Relaxed structures: P63/mmc Os(0001) on P-4m2 AlInAs2(100) [zincblende (110)]

11 cells of Os(0001) on 3 of AlInAs2(100), with [5-4-10] along [011]; the film is strained by +4.6% and −1.2% in the plane and −0.5% along its normal. The learned potential PET-MAD placed the film on the substrate, for up to three pairs of terminations. DFT then relaxed up to 6 Å on each side of the interface, with the rest of the substrate held and the rest of the film rigid, and the same atoms of each slab alone.

The interface (Al18As36In18Os66), relaxed in r2SCAN+rVV10:
138
Lattice="4.1398 5.8982 0 -8.2796 5.8982 0 0 0 50.4" pbc="T T F"
As -2.072 4.077 7.358
As 2.068 4.076 7.358
As -2.072 9.975 7.358
In -4.142 5.458 8.012
In -0.002 5.458 8.012
In -4.142 11.356 8.012
Al -2.068 2.947 9.539
Al -6.208 8.846 9.539
Al -2.068 8.846 9.539
As 0.001 1.599 9.604
As -4.139 7.498 9.604
As 0.001 7.498 9.604
As -2.066 4.267 11.661
As 2.074 4.267 11.661
In -4.136 5.884 11.7
In 0.004 5.884 11.7
As -2.066 10.165 11.661
In -4.136 11.782 11.7
As 0 1.601 13.745
Al -2.07 2.949 13.745
Al 2.07 2.949 13.745
As -4.14 7.499 13.745
As 0 7.499 13.745
Al -2.07 8.847 13.745
In 0 0 15.815
As -2.07 4.297 15.815
As 2.07 4.297 15.815
In -4.14 5.898 15.815
In 0 5.898 15.815
As -2.07 10.195 15.815
As 0 1.601 17.885
Al -2.07 2.949 17.885
Al 2.07 2.949 17.885
As -4.14 7.499 17.885
As 0 7.499 17.885
Al -2.07 8.847 17.885
In 0 0 19.955
As -2.07 4.297 19.955
As 2.07 4.297 19.955
In -4.14 5.898 19.955
In 0 5.898 19.955
As -2.07 10.195 19.955
As 0 1.601 22.024
Al -2.07 2.949 22.024
Al 2.07 2.949 22.024
As -4.14 7.499 22.024
As 0 7.499 22.024
Al -2.07 8.847 22.024
In 0 0 24.094
As -2.07 4.297 24.094
As 2.07 4.297 24.094
In -4.14 5.898 24.094
In 0 5.898 24.094
As -2.07 10.195 24.094
Al -2.085 2.89 26.115
Al 2.046 2.925 26.136
As -4.098 7.604 26.114
As -0.014 1.551 26.209
As -0.017 7.488 26.168
Al -2.017 8.926 26.189
As -2.175 4.282 28.106
In -0.052 5.783 28.133
As 2.03 4.201 28.216
As -6.101 4.441 28.224
In -4.066 6.13 28.24
In -4.19 11.715 28.294
As -0.192 1.327 30.515
Al 2.013 3.192 30.465
Al -2.309 3.754 30.471
As -3.821 7.702 30.463
Al -1.27 9.682 30.474
As -0.647 6.597 30.574
Os -1.982 7.958 32.233
Os -1.188 2.597 32.434
Os -3.831 3.682 32.443
Os -1.547 5.241 32.444
Os -4.285 6.319 32.443
Os -6.865 7.394 32.443
Os 1.083 4.238 32.492
Os -6.481 4.769 32.487
Os 3.302 5.81 32.467
Os 0.719 6.862 32.51
Os -4.6 9.053 32.455
Os 2.057 2.973 34.534
Os -3.198 5.124 34.527
Os -0.942 6.737 34.527
Os -3.568 7.773 34.504
Os -1.342 9.387 34.513
Os -0.19 1.355 34.553
Os -2.812 2.437 34.551
Os -0.553 4.043 34.551
Os 1.715 5.645 34.588
Os -5.834 6.184 34.554
Os -3.952 10.473 34.552
Os -3.847 3.684 36.646
Os -1.954 7.973 36.641
Os -4.575 9.027 36.647
Os -1.187 2.606 36.657
Os 1.059 4.215 36.675
Os -6.457 4.75 36.662
Os -1.572 5.292 36.653
Os 3.326 5.821 36.665
Os -4.204 6.361 36.663
Os 0.67 6.901 36.661
Os -6.843 7.435 36.659
Os -0.196 1.355 38.82
Os -2.831 2.428 38.82
Os 2.062 2.964 38.82
Os -0.573 4.036 38.82
Os -3.207 5.109 38.82
Os 1.686 5.645 38.82
Os -5.841 6.181 38.82
Os -0.949 6.717 38.82
Os -3.583 7.79 38.82
Os -1.325 9.398 38.82
Os -3.96 10.471 38.82
Os -1.208 2.6 40.985
Os -3.843 3.673 40.985
Os 1.05 4.209 40.985
Os -6.477 4.745 40.985
Os -1.585 5.281 40.985
Os 3.308 5.817 40.985
Os -4.219 6.354 40.985
Os 0.674 6.89 40.985
Os -6.853 7.426 40.985
Os -1.961 7.962 40.985
Os -4.595 9.035 40.985
Os -0.175 1.369 43.052
Os -2.809 2.441 43.052
Os 2.084 2.977 43.052
Os -0.551 4.05 43.052
Os -3.185 5.122 43.052
Os 1.707 5.658 43.052
Os -5.82 6.194 43.052
Os -0.927 6.731 43.052
Os -3.562 7.803 43.052
Os -1.304 9.412 43.052
Os -3.938 10.484 43.052

The strained slab of P63/mmc Os(0001) alone (Os66), relaxed in r2SCAN+rVV10:
66
Lattice="4.1398 5.8982 0 -8.2796 5.8982 0 0 0 24" pbc="T T F"
Os -1.182 2.636 6.727
Os -3.816 3.709 6.727
Os 1.076 4.245 6.727
Os -6.451 4.781 6.727
Os -1.558 5.317 6.727
Os 3.334 5.853 6.727
Os -4.192 6.39 6.727
Os 0.7 6.926 6.727
Os -6.827 7.462 6.727
Os -1.934 7.998 6.727
Os -4.569 9.071 6.727
Os -0.162 1.401 8.773
Os -2.797 2.474 8.773
Os 2.096 3.01 8.773
Os -0.539 4.082 8.773
Os -3.173 5.155 8.773
Os 1.719 5.691 8.773
Os -5.808 6.227 8.773
Os -0.915 6.763 8.773
Os -3.55 7.836 8.773
Os -1.291 9.444 8.773
Os -3.926 10.517 8.773
Os -1.178 2.645 10.906
Os -3.813 3.718 10.906
Os 1.08 4.254 10.906
Os -6.447 4.79 10.906
Os -1.555 5.326 10.906
Os 3.338 5.863 10.906
Os -4.189 6.399 10.906
Os 0.703 6.935 10.906
Os -6.824 7.471 10.906
Os -1.931 8.007 10.906
Os -4.566 9.08 10.906
Os -0.181 1.39 13.069
Os -2.816 2.463 13.069
Os 2.077 2.999 13.069
Os -0.557 4.072 13.069
Os -3.192 5.144 13.069
Os 1.701 5.68 13.069
Os -5.826 6.216 13.069
Os -0.934 6.753 13.069
Os -3.568 7.825 13.069
Os -1.31 9.433 13.069
Os -3.945 10.506 13.069
Os -1.193 2.635 15.234
Os -3.828 3.708 15.234
Os 1.065 4.244 15.234
Os -6.462 4.78 15.234
Os -1.57 5.316 15.234
Os 3.323 5.853 15.234
Os -4.204 6.389 15.234
Os 0.689 6.925 15.234
Os -6.838 7.461 15.234
Os -1.946 7.997 15.234
Os -4.58 9.07 15.234
Os -0.16 1.404 17.301
Os -2.794 2.476 17.301
Os 2.099 3.012 17.301
Os -0.536 4.085 17.301
Os -3.17 5.157 17.301
Os 1.722 5.693 17.301
Os -5.805 6.229 17.301
Os -0.912 6.766 17.301
Os -3.547 7.838 17.301
Os -1.289 9.447 17.301
Os -3.923 10.519 17.301

The interface (Al18As36In18Os66), relaxed in r2SCAN+rVV10:
138
Lattice="4.1398 5.8982 0 -8.2796 5.8982 0 0 0 50.4" pbc="T T F"
As -0.004 1.471 7.209
As -4.144 7.369 7.209
As -0.004 7.369 7.209
Al -2.074 2.555 7.952
Al -6.213 8.454 7.952
Al -2.074 8.454 7.952
In 0.002 0.035 9.441
In -4.138 5.933 9.441
In 0.002 5.933 9.441
As -2.07 4.321 9.62
As 2.07 4.321 9.62
As -2.069 10.219 9.62
As 0 1.577 11.607
As -4.14 7.475 11.607
As 0 7.475 11.607
Al -2.07 2.933 11.662
Al -6.21 8.831 11.662
Al -2.07 8.831 11.662
In 0 0 13.705
As -2.07 4.297 13.705
As 2.07 4.297 13.705
In -4.14 5.898 13.705
In 0 5.898 13.705
As -2.07 10.195 13.705
As 0 1.601 15.775
Al -2.07 2.949 15.775
Al 2.07 2.949 15.775
As -4.14 7.499 15.775
As 0 7.499 15.775
Al -2.07 8.847 15.775
In 0 0 17.845
As -2.07 4.297 17.845
As 2.07 4.297 17.845
In -4.14 5.898 17.845
In 0 5.898 17.845
As -2.07 10.195 17.845
As 0 1.601 19.914
Al -2.07 2.949 19.914
Al 2.07 2.949 19.914
As -4.14 7.499 19.914
As 0 7.499 19.914
Al -2.07 8.847 19.914
In 0 0 21.984
As -2.07 4.297 21.984
As 2.07 4.297 21.984
In -4.14 5.898 21.984
In 0 5.898 21.984
As -2.07 10.195 21.984
As 0 1.601 24.054
Al -2.07 2.949 24.054
Al 2.07 2.949 24.054
As -4.14 7.499 24.054
As 0 7.499 24.054
Al -2.07 8.847 24.054
As -2.068 4.332 26.09
In -4.139 5.916 26.127
In 0.014 5.897 26.116
In -4.134 11.712 26.05
As 2.062 4.268 26.155
As -2.042 10.174 26.159
As -0.034 1.586 28.032
Al -2.071 2.996 28.143
As 0.023 7.543 28.141
Al 2.018 2.894 28.233
As -4.138 7.509 28.202
Al -2.061 8.862 28.279
As -1.838 4.215 30.25
In -3.86 5.989 30.296
In 0.063 6.118 30.288
In 0.079 0.595 30.39
As -1.909 9.876 30.585
As 1.803 3.526 30.663
Os 0.995 2.098 32.596
Os -1.704 3.171 32.571
Os -4.337 4.213 32.559
Os 0.666 4.771 32.601
Os -6.929 5.313 32.577
Os -2.021 5.85 32.595
Os 2.829 6.401 32.629
Os -4.653 6.943 32.638
Os 0.245 7.443 32.629
Os -2.436 8.518 32.592
Os -5.047 9.584 32.636
Os -1.008 4.595 34.648
Os -0.644 1.933 34.667
Os -3.276 3.016 34.669
Os 1.625 3.537 34.694
Os -3.662 5.683 34.658
Os 1.231 6.232 34.692
Os -6.282 6.758 34.679
Os -1.386 7.288 34.659
Os -4.013 8.36 34.702
Os -1.766 9.97 34.656
Os -4.392 11.05 34.679
Os 0.985 2.105 36.794
Os -1.647 3.177 36.797
Os -4.286 4.257 36.785
Os 0.604 4.788 36.791
Os -6.906 5.318 36.791
Os -2.019 5.85 36.78
Os 2.871 6.399 36.792
Os -4.657 6.933 36.805
Os 0.233 7.476 36.798
Os -2.391 8.538 36.791
Os -5.031 9.617 36.8
Os -0.648 1.926 38.96
Os -3.282 2.999 38.96
Os 1.61 3.535 38.96
Os -1.024 4.607 38.96
Os -3.658 5.68 38.96
Os 1.234 6.216 38.96
Os -6.293 6.752 38.96
Os -1.4 7.288 38.96
Os -4.035 8.361 38.96
Os -1.777 9.969 38.96
Os -4.411 11.042 38.96
Os 0.975 2.099 41.125
Os -1.66 3.171 41.125
Os -4.294 4.244 41.125
Os 0.599 4.78 41.125
Os -6.928 5.316 41.125
Os -2.036 5.852 41.125
Os 2.857 6.388 41.125
Os -4.67 6.924 41.125
Os 0.222 7.461 41.125
Os -2.412 8.533 41.125
Os -5.047 9.605 41.125
Os -0.626 1.939 43.191
Os -3.26 3.012 43.191
Os 1.632 3.548 43.191
Os -1.002 4.62 43.191
Os -3.637 5.693 43.191
Os 1.256 6.229 43.191
Os -6.271 6.765 43.191
Os -1.379 7.301 43.191
Os -4.013 8.374 43.191
Os -1.755 9.982 43.191
Os -4.389 11.055 43.191
